Relaxed surfaces of CuGeAsSe (R3m)

Miller indices refer to the conventional cell with roughly a = 4.0 Å, c = 19.5 Å. A slab's termination, or an adsorbate's site, needn't be the most stable one. Unless it was free, the lattice is the bulk crystal's, which may come from another functional.

A (0001) slab with CO added as an adsorbate (As6CCu6Ge6OSe6), relaxed in RPBE with the first 15 atoms held:
26
Lattice="0 7.0187 0 -6.0784 3.5093 0 0 0 24.8583" pbc="T T F"
As -2.026 1.17 5.8
As -4.052 4.679 5.8
As 0 4.679 5.8
Ge 0 0 6.86
Ge -2.026 3.509 6.86
Ge -4.052 7.019 6.86
Se 0 0 9.31
Se -2.026 3.509 9.31
Se -4.052 7.019 9.31
Cu -4.052 2.34 9.965
Cu 0 2.34 9.965
Cu -2.026 5.849 9.965
As -4.052 2.34 12.393
As 0 2.34 12.393
As -2.026 5.849 12.393
Ge -2.02 1.166 13.442
Ge -4.059 4.675 13.442
Ge 0 4.686 13.442
Se -1.996 1.152 15.909
Se -4.083 4.661 15.91
Se 0 4.714 15.909
Cu -2.026 3.51 16.015
Cu -4.052 7.018 16.015
Cu 0 0 16.783
C -0.008 7.014 18.631
O -0.021 7.007 19.783

A (0001) slab with CO added as an adsorbate (As6CCu6Ge6OSe6), relaxed in RPBE with the first 18 atoms held:
26
Lattice="0 7.0187 0 -6.0784 3.5093 0 0 0 24.8583" pbc="T T F"
Cu 0 0 6.326
Cu -2.026 3.509 6.326
Cu -4.052 7.019 6.326
Se -2.026 1.17 6.408
Se -4.052 4.679 6.408
Se 0 4.679 6.408
Ge -2.026 1.17 8.909
Ge -4.052 4.679 8.909
Ge 0 4.679 8.909
As -4.052 2.34 9.965
As 0 2.34 9.965
As -2.026 5.849 9.965
Cu -4.052 2.34 12.393
Cu 0 2.34 12.393
Cu -2.026 5.849 12.393
Se 0 0 13.049
Se -2.026 3.509 13.049
Se -4.052 7.019 13.049
Ge -2.026 3.508 15.501
Ge -4.052 7.018 15.502
Ge -0.001 7.018 15.501
As -2.026 1.169 16.554
As -4.052 4.678 16.552
As 0 4.679 16.554
O -4.052 6.524 20.778
C -4.052 5.513 21.305

A (0001) slab with CO2H added as an adsorbate (As6CCu6Ge6HO2Se6), relaxed in RPBE with the first 18 atoms held:
28
Lattice="0 7.0187 0 -6.0784 3.5093 0 0 0 24.8583" pbc="T T F"
Cu 0 0 6.326
Cu -2.026 3.509 6.326
Cu -4.052 7.019 6.326
Se -2.026 1.17 6.408
Se -4.052 4.679 6.408
Se 0 4.679 6.408
Ge -2.026 1.17 8.909
Ge -4.052 4.679 8.909
Ge 0 4.679 8.909
As -4.052 2.34 9.965
As 0 2.34 9.965
As -2.026 5.849 9.965
Cu -4.052 2.34 12.393
Cu 0 2.34 12.393
Cu -2.026 5.849 12.393
Se 0 0 13.049
Se -2.026 3.509 13.049
Se -4.052 7.019 13.049
Ge -2.024 3.693 15.486
Ge -4.217 6.919 15.471
Ge -5.911 10.43 15.471
As -2.026 1.17 16.144
As -4.074 4.677 16.647
As -6.054 8.191 16.646
C -2.024 8.041 18.186
O -1.97 2.252 18.773
O -2.063 6.994 18.792
H -1.973 2.104 19.744

A (0001) slab with CO2H added as an adsorbate (As6CCu6Ge6HO2Se6), relaxed in RPBE with the first 15 atoms held:
28
Lattice="0 7.0187 0 -6.0784 3.5093 0 0 0 24.8583" pbc="T T F"
As -2.026 1.17 5.8
As -4.052 4.679 5.8
As 0 4.679 5.8
Ge 0 0 6.86
Ge -2.026 3.509 6.86
Ge -4.052 7.019 6.86
Se 0 0 9.31
Se -2.026 3.509 9.31
Se -4.052 7.019 9.31
Cu -4.052 2.34 9.965
Cu 0 2.34 9.965
Cu -2.026 5.849 9.965
As -4.052 2.34 12.393
As 0 2.34 12.393
As -2.026 5.849 12.393
Ge -2.019 1.165 13.441
Ge -4.062 4.68 13.456
Ge -0.005 4.686 13.456
Se -1.993 1.15 15.896
Se -4.106 4.666 15.92
Se -0.014 4.732 15.92
Cu -2.038 3.514 16.027
Cu -4.063 7.027 16.039
Cu -0.013 7.025 16.786
C -5.881 10.394 18.743
O -4.743 9.728 19.148
O -0.599 7.337 19.548
H -4.752 9.718 20.132

A (0001) slab with CO2H added as an adsorbate (As6CCu6Ge6HO2Se6), relaxed in RPBE with the first 15 atoms held:
28
Lattice="0 7.0187 0 -6.0784 3.5093 0 0 0 24.8583" pbc="T T F"
As -2.026 1.17 5.8
As -4.052 4.679 5.8
As 0 4.679 5.8
Ge 0 0 6.86
Ge -2.026 3.509 6.86
Ge -4.052 7.019 6.86
Se 0 0 9.31
Se -2.026 3.509 9.31
Se -4.052 7.019 9.31
Cu -4.052 2.34 9.965
Cu 0 2.34 9.965
Cu -2.026 5.849 9.965
As -4.052 2.34 12.393
As 0 2.34 12.393
As -2.026 5.849 12.393
Ge -2.024 1.17 13.366
Ge -6.077 8.188 13.365
Ge -4.057 4.681 13.742
Se -2.011 1.174 15.859
Se -6.058 8.189 15.858
Cu -6.004 3.546 16.245
Cu -2.072 3.55 16.225
Cu -4.034 6.939 16.211
Se -4.038 4.674 17.053
C -4.027 4.716 19.083
O -2.808 5.141 19.515
O -4.96 4.418 19.789
H -2.851 5.166 20.495
